Relaxed point defects in AlS (R3m)

Each is one defect in a periodic cell, named by the atoms that it adds and removes. Nearby atoms may have rearranged, and its site needn't be the most stable one. Unless it was free, the lattice is the bulk crystal's, which may come from another functional.

One interstitial Fe atom (Al24FeS24, charge +4), relaxed in r2SCAN+rVV10:
49
Lattice="10.6898 0 0 1.7816 7.2004 7.939 5.3449 -5.1431 7.939" pbc="T T T"
Al 3.579 -0.023 2.468
Al 7.13 -0.044 2.468
Al 10.699 -0.036 2.482
S 3.603 2.077 3.447
S 5.349 -1.03 3.529
S 8.914 -1.02 3.541
S 12.492 -1.006 3.535
S 7.153 2.027 3.496
S 10.743 2.015 3.564
S 5.39 -3.136 6.717
S 3.501 -0.073 6.698
S 8.897 3.11 6.739
S 12.467 3.153 6.732
S 8.931 -3.072 6.811
S 12.489 -3.123 6.76
S 5.322 3.078 6.81
S 7.084 0.012 6.889
S 10.692 0.044 6.897
Al 14.309 -2.15 7.68
Al 5.218 1.02 7.706
Al 12.525 1.135 7.692
Al 7.115 -2.097 7.802
Al 10.736 -2.077 7.791
Al 8.875 1.108 7.795
Al 7.128 4.131 7.799
Al 10.667 4.14 7.797
Al 3.549 4.167 7.807
Fe 14.171 -0.07 9.105
Al 7.124 -2.093 10.414
Al 10.746 -2.072 10.398
Al 8.884 1.115 10.429
Al 7.138 4.136 10.412
Al 10.676 4.146 10.435
Al 14.246 4.172 10.399
Al 14.322 -2.148 10.524
Al 5.225 1.024 10.508
Al 12.536 1.143 10.519
S 7.093 0.018 11.328
S 10.706 0.044 11.306
S 5.333 3.086 11.394
S 14.2 -0.073 11.509
S 8.905 3.119 11.487
S 12.48 3.158 11.486
S 8.916 1.041 14.663
S 12.464 1.016 14.669
S 16.032 1.023 14.68
Al 7.129 2.015 15.731
Al 10.695 2.029 15.719
Al 14.246 2.008 15.735

One interstitial Fe atom (Al24FeS24), relaxed in r2SCAN+rVV10:
49
Lattice="10.6898 0 0 1.7816 7.2004 7.939 5.3449 -5.1431 7.939" pbc="T T T"
Al 3.557 0.015 2.46
Al 7.126 -0.02 2.464
Al 10.692 -0.026 2.463
S 5.337 -1.018 3.517
S 8.909 -1.037 3.517
S 12.479 -1.041 3.508
S 7.144 2.05 3.48
S 10.683 2.044 3.483
S 3.563 2.071 3.51
S 3.556 -0.001 6.669
S 8.903 3.104 6.743
S 5.333 -3.099 6.787
S 8.904 -3.069 6.76
S 12.482 -3.095 6.791
S 7.124 0.021 6.779
S 10.685 0.019 6.783
S 5.361 3.078 6.786
S 12.457 3.078 6.781
Al 7.113 -2.046 7.819
Al 10.696 -2.046 7.821
Al 14.253 -2.007 7.768
Al 5.296 1 7.768
Al 12.512 1.003 7.772
Al 8.905 1.059 7.807
Al 3.562 4.092 7.822
Al 7.136 4.132 7.811
Al 10.676 4.112 7.812
Fe 14.255 -0.004 9.102
Al 7.115 -2.048 10.388
Al 10.701 -2.047 10.39
Al 14.259 -2.008 10.437
Al 5.3 0.999 10.434
Al 12.516 1 10.434
Al 8.906 1.061 10.397
Al 7.138 4.132 10.403
Al 10.677 4.113 10.405
Al 14.253 4.09 10.389
S 7.128 0.02 11.422
S 10.687 0.02 11.425
S 5.362 3.075 11.42
S 12.46 3.075 11.429
S 14.254 -0.002 11.535
S 8.904 3.101 11.467
S 8.91 1.016 14.703
S 12.464 1.038 14.695
S 16.03 1.019 14.699
Al 7.128 2.032 15.75
Al 10.681 2.074 15.741
Al 14.248 2.039 15.753

One interstitial Fe atom (Al24FeS24, charge -1, atomic moments summing to 1 μB), loosely relaxed in r2SCAN+rVV10:
49
Lattice="10.6898 0 0 1.7816 7.2004 7.939 5.3449 -5.1431 7.939" pbc="T T T"
Al 3.557 0.015 2.458
Al 7.129 0.012 2.461
Al 10.693 0.008 2.462
S 5.343 -1.023 3.497
S 8.91 -1.034 3.495
S 12.475 -1.045 3.49
S 3.568 2.077 3.485
S 7.141 2.057 3.51
S 10.691 2.051 3.518
S 3.561 -0.001 6.656
S 5.338 -3.09 6.755
S 8.901 -3.065 6.784
S 12.477 -3.089 6.758
S 7.121 0.014 6.757
S 10.685 0.013 6.76
S 5.347 3.082 6.759
S 8.902 3.093 6.774
S 12.459 3.08 6.752
Al 7.089 -2.032 7.822
Al 10.716 -2.036 7.818
Al 14.253 -2.018 7.792
Al 5.306 1.006 7.795
Al 8.901 1.025 7.809
Al 12.508 1.005 7.789
Al 3.555 4.07 7.821
Al 7.11 4.111 7.813
Al 10.696 4.102 7.813
Fe 14.258 -0.003 9.103
Al 7.097 -2.033 10.394
Al 10.724 -2.035 10.387
Al 14.262 -2.019 10.413
Al 5.313 1.006 10.416
Al 8.903 1.026 10.395
Al 12.515 1.004 10.41
Al 7.113 4.11 10.4
Al 10.698 4.101 10.399
Al 14.249 4.068 10.391
S 10.692 0.016 11.439
S 8.906 3.09 11.436
S 7.13 0.015 11.454
S 14.257 -0.003 11.549
S 5.351 3.08 11.453
S 12.462 3.075 11.455
S 8.905 1.014 14.722
S 12.467 1.033 14.714
S 16.031 1.026 14.718
Al 10.679 2.073 15.748
Al 7.126 2.066 15.752
Al 14.251 2.07 15.753

One interstitial Fe atom (Al24FeS24, charge +1, atomic moments summing to 0.9 μB), relaxed in r2SCAN+rVV10:
49
Lattice="10.6898 0 0 1.7816 7.2004 7.939 5.3449 -5.1431 7.939" pbc="T T T"
Al 10.684 -0.055 2.462
Al 3.544 0.016 2.458
Al 7.131 -0.026 2.465
S 5.333 -1.017 3.502
S 8.904 -1.035 3.54
S 12.475 -1.027 3.534
S 7.102 2.04 3.509
S 10.677 2.036 3.456
S 3.546 2.062 3.539
S 8.888 -3.076 6.732
S 3.593 -0.014 6.688
S 5.354 3.116 6.749
S 8.904 3.103 6.72
S 5.327 -3.106 6.819
S 12.442 -3.105 6.758
S 7.14 0.02 6.794
S 10.698 0.008 6.799
S 12.463 3.08 6.813
Al 14.205 -2.068 7.722
Al 5.345 1.07 7.715
Al 7.132 -2.059 7.819
Al 10.658 -2.071 7.814
Al 12.519 0.998 7.756
Al 8.923 1.08 7.812
Al 3.57 4.134 7.814
Al 7.147 4.129 7.806
Al 10.656 4.122 7.812
Fe 14.31 -0.031 9.103
Al 7.133 -2.061 10.391
Al 10.662 -2.071 10.394
Al 8.924 1.084 10.396
Al 7.149 4.128 10.404
Al 10.655 4.126 10.408
Al 14.262 4.133 10.394
Al 14.212 -2.067 10.488
Al 12.522 0.999 10.456
Al 5.346 1.068 10.489
S 7.143 0.02 11.409
S 10.699 0.007 11.41
S 12.467 3.081 11.397
S 14.287 -0.013 11.52
S 5.356 3.113 11.456
S 8.903 3.103 11.492
S 8.903 1.028 14.674
S 12.461 1.039 14.704
S 16.026 1.017 14.677
Al 14.253 2.031 15.749
Al 10.666 2.074 15.735
Al 7.121 2.003 15.751

One interstitial Co atom (Al24CoS24, charge +3), relaxed in r2SCAN+rVV10:
49
Lattice="10.6898 0 0 1.7816 7.2004 7.939 5.3449 -5.1431 7.939" pbc="T T T"
Al 3.592 -0.024 2.434
Al 10.698 0.01 2.424
Al 7.107 -0.008 2.545
S 12.483 -1.038 3.432
S 8.917 -1.032 3.47
S 3.582 2.036 3.473
S 10.674 2.046 3.515
S 5.34 -0.997 3.591
S 7.127 2.169 3.552
Co 7.16 4.09 5.209
S 5.345 -3.067 6.705
S 8.911 -3.095 6.712
S 12.465 -3.075 6.703
S 3.578 0.029 6.699
S 10.677 0.019 6.691
S 5.471 3.146 6.723
S 12.462 3.1 6.71
S 7.126 0 6.846
S 8.775 3.142 6.788
S 7.145 6.029 6.751
Al 10.685 -2.047 7.734
Al 14.257 -2.038 7.733
Al 12.47 1.025 7.728
Al 10.691 4.15 7.746
Al 3.564 4.151 7.712
Al 7.123 -2.111 7.802
Al 5.313 1.003 7.822
Al 8.942 0.994 7.795
Al 7.1 4.123 8.068
Al 10.664 -2.075 10.32
Al 14.288 -2.083 10.335
Al 12.473 1.029 10.318
Al 7.117 -2.106 10.395
Al 10.668 4.108 10.374
Al 14.292 4.102 10.353
Al 5.33 1.048 10.506
Al 8.916 1.041 10.517
Al 7.111 4.102 10.621
S 7.123 -0.029 11.448
S 12.482 3.082 11.352
S 10.796 -0.067 11.501
S 14.132 -0.085 11.533
S 8.951 3.08 11.523
S 5.294 3.073 11.555
S 8.897 1.049 14.628
S 16.018 1.061 14.688
Al 7.131 2.097 15.706
Al 10.673 2.051 15.67
Al 14.264 2.111 15.718

One interstitial Co atom (Al24CoS24, atomic moments summing to 1 μB), relaxed in r2SCAN+rVV10:
49
Lattice="10.6898 0 0 1.7816 7.2004 7.939 5.3449 -5.1431 7.939" pbc="T T T"
Al 3.555 0.008 2.459
Al 7.127 -0.011 2.461
Al 10.688 -0.017 2.46
S 5.339 -1.022 3.512
S 8.908 -1.035 3.516
S 12.473 -1.037 3.511
S 10.683 2.05 3.49
S 3.563 2.065 3.513
S 7.137 2.053 3.492
S 3.563 0.002 6.616
S 5.337 -3.092 6.779
S 8.908 -3.074 6.759
S 12.481 -3.089 6.777
S 7.126 0.015 6.779
S 10.689 0.015 6.783
S 5.354 3.083 6.776
S 8.906 3.1 6.75
S 12.464 3.082 6.776
Al 7.119 -2.052 7.818
Al 10.695 -2.052 7.818
Al 14.252 -2.01 7.764
Al 5.302 1.006 7.767
Al 12.514 1.005 7.766
Al 8.905 1.051 7.814
Al 3.563 4.104 7.819
Al 7.131 4.123 7.814
Al 10.682 4.114 7.814
Co 14.254 -0.002 9.102
Al 7.119 -2.053 10.392
Al 10.694 -2.056 10.391
Al 14.254 -2.013 10.441
Al 5.3 1.004 10.441
Al 8.902 1.049 10.397
Al 12.513 1.002 10.438
Al 7.129 4.122 10.401
Al 10.678 4.113 10.401
Al 14.251 4.101 10.391
S 7.123 0.013 11.43
S 10.689 0.012 11.425
S 5.352 3.079 11.432
S 12.464 3.077 11.431
S 8.903 3.096 11.461
S 14.252 -0.002 11.589
S 8.91 1.023 14.699
S 12.471 1.035 14.697
S 16.034 1.023 14.696
Al 10.684 2.067 15.744
Al 7.127 2.043 15.75
Al 14.255 2.048 15.752

One interstitial Co atom (Al24CoS24, charge +2, atomic moments summing to 0.9 μB), relaxed in r2SCAN+rVV10:
49
Lattice="10.6898 0 0 1.7816 7.2004 7.939 5.3449 -5.1431 7.939" pbc="T T T"
Al 10.689 -0.054 2.462
Al 3.562 0.002 2.458
Al 7.114 -0.042 2.47
S 10.685 2.05 3.435
S 5.33 -1.014 3.545
S 8.906 -1.028 3.538
S 12.48 -1.011 3.548
S 7.091 2.032 3.512
S 3.555 2.043 3.557
S 8.899 -3.094 6.708
S 8.904 3.103 6.722
S 5.333 -3.098 6.835
S 12.432 -3.114 6.76
S 3.596 -0.011 6.766
S 7.134 0.007 6.795
S 10.683 -0.002 6.799
S 5.354 3.136 6.757
S 12.467 3.081 6.828
Al 14.195 -2.107 7.72
Al 12.47 1.01 7.737
Al 5.381 1.1 7.712
Al 7.166 -2.077 7.815
Al 10.645 -2.088 7.811
Al 8.909 1.082 7.816
Al 10.65 4.128 7.818
Al 3.572 4.163 7.814
Al 7.155 4.154 7.806
Co 14.302 -0.022 9.103
Al 7.168 -2.077 10.384
Al 10.651 -2.089 10.395
Al 8.912 1.084 10.395
Al 10.65 4.133 10.412
Al 7.157 4.154 10.407
Al 14.267 4.163 10.397
Al 14.2 -2.105 10.491
Al 12.475 1.01 10.481
Al 5.388 1.098 10.49
S 7.137 0.003 11.408
S 10.686 -0.007 11.41
S 14.297 -0.01 11.442
S 12.475 3.083 11.385
S 5.357 3.131 11.45
S 8.901 3.101 11.491
S 8.905 1.038 14.658
S 12.466 1.038 14.662
S 16.025 1.017 14.677
Al 7.124 1.999 15.748
Al 14.238 2.015 15.749
Al 10.684 2.06 15.724

One interstitial Co atom (Al48CoS48, charge +1), relaxed in r2SCAN+rVV10:
97
Lattice="-3.5633 10.2863 7.939 10.6898 2.0573 -7.939 -5.3449 11.3149 -7.939" pbc="T T T"
Al 5.345 13.37 -13.416
S 3.57 12.332 -12.362
S 5.343 7.185 -9.092
S -0.005 10.289 -9.091
S 3.563 10.283 -9.108
S 7.136 10.289 -9.093
S -1.787 13.374 -9.124
S 1.775 13.371 -9.093
S 5.358 13.37 -9.091
S 0.004 16.46 -9.117
S 3.568 16.45 -9.123
S 1.787 19.539 -9.122
Al 8.91 5.142 -8.072
Al 3.566 8.217 -8.114
Al 7.14 8.218 -8.058
Al -1.806 11.328 -8.067
Al 1.775 11.317 -8.111
Al 5.354 11.314 -8.115
Al -0.024 14.412 -8.067
Al 3.565 14.408 -8.056
Al 1.788 17.484 -8.07
Co 3.57 10.28 -6.774
Al 7.135 2.049 -5.473
Al 1.787 5.103 -5.479
Al 5.348 5.105 -5.48
Al 8.911 5.142 -5.478
Al -3.559 8.224 -5.476
Al -0.009 8.221 -5.489
Al 7.139 8.219 -5.493
Al -1.804 11.328 -5.48
Al -3.567 14.402 -5.478
Al -0.025 14.411 -5.479
Al 3.564 14.41 -5.49
Al -1.78 17.485 -5.477
Al 1.787 17.483 -5.476
Al 0.006 20.567 -5.481
Al 3.566 8.217 -5.434
Al 1.777 11.316 -5.434
Al 5.356 11.316 -5.436
S 1.788 7.184 -4.458
S 5.344 7.185 -4.458
S -0.004 10.29 -4.454
S 7.136 10.29 -4.458
S 1.775 13.372 -4.454
S 5.359 13.372 -4.459
S 3.568 4.1 -4.419
S 7.134 4.106 -4.428
S -1.778 7.197 -4.419
S -3.565 10.28 -4.429
S 3.567 10.282 -4.441
S -5.345 13.368 -4.431
S -1.788 13.374 -4.422
S -3.561 16.459 -4.43
S 0.003 16.46 -4.427
S 3.566 16.453 -4.419
S -1.771 19.542 -4.422
S 1.784 19.54 -4.423
S -0.003 2.054 -1.181
S -1.784 5.141 -1.19
S 1.781 5.143 -1.181
S 0.009 8.223 -1.185
S 3.568 8.229 -1.187
S -1.77 11.313 -1.192
S 1.796 11.304 -1.184
S 5.345 11.306 -1.187
S -3.565 14.399 -1.191
S 0.004 14.387 -1.193
S 3.569 14.392 -1.186
S -5.338 17.482 -1.185
S -1.776 17.471 -1.152
S -7.129 20.565 -1.178
Al 1.776 3.086 -0.132
Al -0.001 6.165 -0.133
Al 3.562 6.17 -0.135
Al 1.789 9.25 -0.13
Al -1.751 9.268 -0.131
Al 5.352 9.251 -0.136
Al 0.012 12.333 -0.136
Al 3.572 12.337 -0.13
Al -3.531 12.354 -0.131
Al -5.343 15.425 -0.131
Al -1.777 15.391 -0.13
Al 1.784 15.392 -0.13
Al -7.122 18.508 -0.132
Al -3.572 18.506 -0.117
Al 0.001 6.167 2.461
Al -1.751 9.268 2.457
Al 1.791 9.253 2.466
Al 0.014 12.333 2.463
Al -3.53 12.355 2.459
Al -5.343 15.426 2.465
S -1.783 5.142 3.513
S 0.008 8.224 3.51
S -1.77 11.313 3.516
S 1.792 11.307 3.512
S -3.565 14.398 3.522
Al -3.565 10.284 7.804

One interstitial Co atom (Al48CoS48, charge -1), relaxed in r2SCAN+rVV10:
97
Lattice="-3.5633 10.2863 7.939 10.6898 2.0573 -7.939 -5.3449 11.3149 -7.939" pbc="T T T"
Al 5.347 13.376 -13.413
S 3.56 12.347 -12.369
S 5.347 7.212 -9.144
S 0.001 10.286 -9.139
S 3.563 10.291 -9.09
S 7.121 10.286 -9.144
S -1.779 13.376 -9.102
S 1.786 13.376 -9.142
S 5.337 13.378 -9.142
S -0.003 16.458 -9.11
S 3.563 16.454 -9.099
S 1.785 19.546 -9.103
Al 8.898 5.153 -8.064
Al 3.562 8.202 -8.052
Al 7.093 8.253 -8.064
Al -1.753 11.31 -8.061
Al 1.758 11.332 -8.054
Al 5.372 11.337 -8.051
Al 0.023 14.385 -8.062
Al 3.562 14.371 -8.064
Al 1.782 17.481 -8.062
Co 3.565 10.29 -6.773
Al 7.121 2.068 -5.473
Al 1.777 5.18 -5.48
Al 5.334 5.183 -5.48
Al 8.896 5.154 -5.476
Al -3.555 8.238 -5.473
Al 0.027 8.25 -5.478
Al 3.56 8.202 -5.494
Al 7.091 8.253 -5.48
Al -1.752 11.309 -5.479
Al 1.757 11.333 -5.492
Al 5.372 11.337 -5.495
Al -3.563 14.405 -5.477
Al 0.022 14.385 -5.48
Al 3.562 14.373 -5.48
Al -1.78 17.49 -5.475
Al 1.781 17.482 -5.473
Al -0.001 20.579 -5.482
S 3.563 10.292 -4.456
S 3.557 4.126 -4.444
S 7.117 4.122 -4.431
S -1.774 7.207 -4.442
S 1.777 7.21 -4.401
S 5.343 7.213 -4.401
S -3.561 10.297 -4.431
S 0.002 10.286 -4.402
S 7.118 10.285 -4.398
S -5.35 13.38 -4.435
S -1.781 13.375 -4.442
S 1.785 13.377 -4.405
S 5.338 13.378 -4.405
S -3.569 16.466 -4.436
S -0.005 16.458 -4.431
S 3.563 16.453 -4.441
S 1.779 19.55 -4.436
S -1.782 19.553 -4.432
S -0.004 2.062 -1.167
S 1.778 5.149 -1.169
S -1.792 5.152 -1.163
S -0.007 8.24 -1.17
S 3.559 8.235 -1.175
S -1.791 11.318 -1.159
S 1.781 11.32 -1.169
S 5.34 11.32 -1.173
S -3.559 14.402 -1.17
S -0.003 14.413 -1.16
S 3.554 14.407 -1.167
S -5.339 17.495 -1.159
S -1.789 17.497 -1.198
S -7.124 20.581 -1.17
Al 1.783 3.089 -0.125
Al -0.011 6.182 -0.127
Al 3.565 6.174 -0.128
Al -1.818 9.253 -0.123
Al 1.773 9.26 -0.126
Al 5.344 9.26 -0.13
Al -3.593 12.334 -0.124
Al -0.009 12.353 -0.128
Al 3.56 12.354 -0.124
Al -5.339 15.429 -0.126
Al -1.785 15.464 -0.124
Al 1.771 15.471 -0.122
Al -7.119 18.524 -0.123
Al -3.537 18.537 -0.122
Al -0.012 6.183 2.461
Al -1.82 9.253 2.459
Al 1.772 9.262 2.465
Al -3.592 12.335 2.458
Al -0.01 12.354 2.46
Al -5.34 15.429 2.463
S -1.793 5.154 3.498
S -0.009 8.24 3.507
S -1.79 11.319 3.496
S 1.775 11.322 3.505
S -3.559 14.402 3.505
Al -3.561 10.289 7.813

One interstitial F atom (Al48FS48, charge -1), loosely relaxed in r2SCAN+rVV10:
97
Lattice="-3.5633 10.2863 7.939 10.6898 2.0573 -7.939 -5.3449 11.3149 -7.939" pbc="T T T"
Al 5.334 13.368 -13.43
S 3.554 12.339 -12.409
S 5.353 7.192 -9.085
S 0.006 10.29 -9.102
S 3.572 10.285 -9.101
S 7.143 10.29 -9.085
S -1.783 13.376 -9.097
S 1.784 13.369 -9.103
S 5.342 13.375 -9.101
S 0.012 16.452 -9.096
S 3.562 16.465 -9.09
S 1.769 19.554 -9.147
Al 8.877 5.115 -8.066
Al 3.571 8.225 -8.057
Al 7.138 8.227 -8.053
Al -1.781 11.316 -8.058
Al 1.79 11.314 -8.059
Al 5.357 11.316 -8.058
Al 0.003 14.404 -8.059
Al 3.561 14.406 -8.058
Al 1.776 17.535 -8.068
Al 7.122 2.137 -5.477
Al 1.787 5.144 -5.472
Al 5.369 5.136 -5.468
Al 8.886 5.133 -5.471
Al -3.58 8.215 -5.471
Al 0.002 8.231 -5.473
Al 3.565 8.231 -5.472
Al 7.128 8.229 -5.472
Al -1.784 11.314 -5.475
Al 1.783 11.317 -5.473
Al 5.346 11.316 -5.474
Al -3.57 14.407 -5.472
Al 0.001 14.405 -5.475
Al 3.564 14.401 -5.473
Al -1.782 17.502 -5.492
Al 1.787 17.511 -5.472
Al 0.064 20.534 -5.482
S -1.782 19.553 -4.465
S 3.567 4.116 -4.438
S -1.777 7.203 -4.434
S 1.783 7.203 -4.429
S 5.341 7.204 -4.433
S -3.564 10.284 -4.44
S 0.001 10.289 -4.431
S 3.563 10.289 -4.427
S 7.123 10.29 -4.434
S -5.35 13.371 -4.436
S -1.782 13.374 -4.431
S 1.781 13.373 -4.43
S 5.344 13.373 -4.429
S -3.564 16.466 -4.437
S 0.003 16.463 -4.441
S 3.566 16.456 -4.435
S 1.818 19.524 -4.351
S 7.126 4.157 -4.344
S 0.003 2.067 -1.159
S 1.776 5.14 -1.159
S 0.032 8.247 -1.198
S 3.569 8.183 -1.218
S -1.792 11.312 -1.155
S 1.742 11.343 -1.223
S 5.384 11.336 -1.211
S -3.561 14.403 -1.157
S 0.001 14.416 -1.156
S 3.567 14.379 -1.202
S -5.349 17.489 -1.151
S -1.783 17.493 -1.161
S -7.114 20.57 -1.157
S -1.769 5.14 -1.139
Al 1.773 3.093 -0.115
Al 0.013 6.223 -0.128
Al 3.565 6.181 -0.134
Al -1.725 9.242 -0.125
Al 1.874 9.313 -0.083
Al 5.28 9.294 -0.1
Al -3.562 12.34 -0.116
Al 0.01 12.341 -0.134
Al 3.56 12.26 -0.093
Al -5.345 15.432 -0.115
Al -1.775 15.435 -0.117
Al 1.824 15.397 -0.125
Al -7.169 18.501 -0.129
Al -3.567 18.519 -0.118
F 3.54 10.282 0.77
Al 0.012 12.337 2.448
Al -0.002 6.2 2.468
Al -1.76 9.243 2.471
Al 1.707 9.219 2.468
Al -3.56 12.342 2.468
Al -5.342 15.431 2.468
S -1.778 5.142 3.498
S -1.781 11.313 3.502
S 1.786 11.313 3.478
S -3.56 14.401 3.512
S -0.039 8.209 3.603
Al -3.569 10.284 7.807

One interstitial F atom (Al48FS48, charge +1), loosely relaxed in r2SCAN+rVV10:
97
Lattice="-3.5633 10.2863 7.939 10.6898 2.0573 -7.939 -5.3449 11.3149 -7.939" pbc="T T T"
Al 5.345 13.377 -13.42
S 3.566 12.343 -12.375
S 5.409 7.168 -9.161
S 3.562 10.362 -9.153
S -0.002 10.295 -9.121
S 7.131 10.292 -9.124
S -1.78 13.377 -9.118
S 1.779 13.384 -9.114
S 5.345 13.38 -9.115
S 0 16.462 -9.119
S 3.564 16.464 -9.115
S 1.783 19.549 -9.119
Al 3.561 8.229 -8.54
Al 8.916 5.141 -8.065
Al 7.162 8.249 -8.065
Al -1.791 11.326 -8.069
Al 1.747 11.346 -8.062
Al 5.38 11.341 -8.064
Al -0.008 14.411 -8.067
Al 3.561 14.413 -8.066
Al 1.78 17.493 -8.073
F 3.563 8.209 -6.751
Al 7.13 2.049 -5.479
Al 1.778 5.11 -5.475
Al 5.353 5.105 -5.474
Al 8.915 5.14 -5.479
Al -3.575 8.239 -5.479
Al 7.164 8.248 -5.475
Al -0.038 8.25 -5.475
Al -1.793 11.327 -5.477
Al 1.746 11.345 -5.476
Al 5.38 11.342 -5.475
Al -3.565 14.405 -5.48
Al -0.01 14.414 -5.478
Al 3.561 14.411 -5.482
Al -1.785 17.497 -5.485
Al 1.779 17.493 -5.488
Al -0.007 20.575 -5.484
Al 3.561 8.229 -4.954
S 3.564 4.112 -4.424
S 7.134 4.107 -4.429
S -1.794 7.206 -4.43
S 1.706 7.164 -4.367
S 5.418 7.163 -4.371
S -3.565 10.292 -4.428
S -0.006 10.294 -4.421
S 7.132 10.292 -4.422
S 3.562 10.372 -4.377
S -5.343 13.375 -4.43
S -1.783 13.379 -4.429
S 1.777 13.387 -4.431
S 5.344 13.383 -4.429
S -3.56 16.462 -4.436
S -0.004 16.471 -4.435
S 3.561 16.466 -4.44
S -1.78 19.547 -4.424
S 1.774 19.547 -4.435
S 0.001 2.061 -1.179
S -1.774 5.145 -1.173
S 1.784 5.143 -1.181
S 0.002 8.233 -1.178
S 3.565 8.233 -1.183
S -1.783 11.319 -1.18
S 1.782 11.317 -1.176
S 5.349 11.318 -1.18
S -3.565 14.403 -1.177
S 0.001 14.399 -1.178
S 3.567 14.399 -1.175
S -5.35 17.493 -1.173
S -1.848 17.454 -1.224
S -7.125 20.578 -1.18
Al 1.782 3.087 -0.131
Al 0.012 6.176 -0.13
Al 3.563 6.17 -0.133
Al -1.772 9.265 -0.131
Al 1.782 9.261 -0.128
Al 5.351 9.263 -0.133
Al -3.561 12.347 -0.129
Al 0.001 12.335 -0.128
Al 3.57 12.337 -0.129
Al -5.35 15.434 -0.127
Al -1.785 15.396 -0.125
Al 1.788 15.393 -0.123
Al -7.135 18.525 -0.128
Al -3.598 18.539 -0.124
Al 0.01 6.177 2.458
Al -1.77 9.264 2.463
Al 1.786 9.257 2.464
Al -3.561 12.347 2.462
Al 0.003 12.333 2.464
Al -5.349 15.435 2.457
S -1.771 5.144 3.506
S 0.003 8.232 3.509
S -1.783 11.318 3.51
S 1.784 11.314 3.51
S -3.569 14.403 3.511
Al -3.56 10.291 7.808

One interstitial F atom (Al48FS48, atomic moments summing to 0.4 μB), loosely relaxed in r2SCAN+rVV10:
97
Lattice="-3.5633 10.2863 7.939 10.6898 2.0573 -7.939 -5.3449 11.3149 -7.939" pbc="T T T"
Al 5.35 13.375 -13.418
S 3.572 12.345 -12.369
S 5.383 7.18 -9.168
S -0.012 10.33 -9.169
S 1.799 13.407 -9.16
S 7.138 10.28 -9.121
S -1.769 13.385 -9.099
S 5.352 13.371 -9.124
S 0.019 16.472 -9.112
S 3.592 16.476 -9.1
S 1.813 19.556 -9.105
S 3.553 10.27 -9.048
Al 8.925 5.138 -8.069
Al 3.612 8.162 -8.083
Al 7.135 8.219 -8.08
Al -1.78 11.318 -8.065
Al 5.363 11.318 -8.07
Al 1.757 11.376 -8.083
Al 0.026 14.413 -8.071
Al 3.575 14.408 -8.074
Al 1.803 17.5 -8.062
F 1.029 8.84 -6.756
Al 7.135 2.052 -5.479
Al 1.784 5.132 -5.478
Al 5.363 5.148 -5.483
Al 8.921 5.14 -5.482
Al -3.524 8.234 -5.474
Al 3.599 8.169 -5.496
Al 7.128 8.218 -5.483
Al -1.776 11.317 -5.478
Al 5.355 11.312 -5.49
Al 1.755 11.366 -5.493
Al -3.558 14.409 -5.48
Al 0.025 14.41 -5.478
Al 3.569 14.401 -5.479
Al -1.77 17.488 -5.479
Al 1.799 17.499 -5.478
Al 0.019 20.575 -5.477
Al 0.051 8.262 -5.29
S 3.542 10.266 -4.514
S 3.59 16.468 -4.45
S 3.578 4.108 -4.447
S 7.139 4.112 -4.439
S -1.769 7.204 -4.368
S 1.823 7.159 -4.374
S 5.371 7.188 -4.402
S -3.557 10.293 -4.435
S -0.007 10.344 -4.361
S 7.127 10.276 -4.435
S -5.334 13.374 -4.43
S -1.771 13.385 -4.445
S 1.795 13.396 -4.4
S 5.345 13.363 -4.431
S -3.554 16.463 -4.43
S 0.016 16.467 -4.435
S -1.767 19.546 -4.435
S 1.807 19.555 -4.435
S 0.016 2.057 -1.178
S -1.762 5.141 -1.173
S 1.798 5.149 -1.179
S 0.015 8.231 -1.175
S 3.582 8.235 -1.173
S -1.775 11.311 -1.173
S 1.795 11.311 -1.181
S 5.356 11.313 -1.179
S -3.555 14.39 -1.178
S 0.014 14.391 -1.166
S 3.582 14.392 -1.176
S -1.752 17.443 -1.216
S -5.332 17.49 -1.227
S -7.12 20.575 -1.171
Al -3.523 18.54 -0.276
Al 1.789 3.097 -0.127
Al 0.018 6.174 -0.13
Al 3.578 6.177 -0.129
Al -1.774 9.252 -0.131
Al 1.798 9.259 -0.127
Al 5.367 9.26 -0.126
Al -3.56 12.336 -0.127
Al 0.013 12.33 -0.129
Al 3.575 12.336 -0.13
Al -1.779 15.411 -0.126
Al 1.803 15.429 -0.138
Al -5.31 15.457 -0.124
Al -7.085 18.52 -0.122
Al 0.011 6.172 2.458
Al -1.781 9.248 2.459
Al 1.791 9.257 2.462
Al -3.565 12.334 2.462
Al 0.009 12.333 2.457
Al -5.313 15.458 2.462
S -1.773 5.142 3.497
S 0.005 8.228 3.504
S -1.778 11.308 3.501
S 1.79 11.313 3.507
S -3.556 14.392 3.507
Al -3.557 10.288 7.81
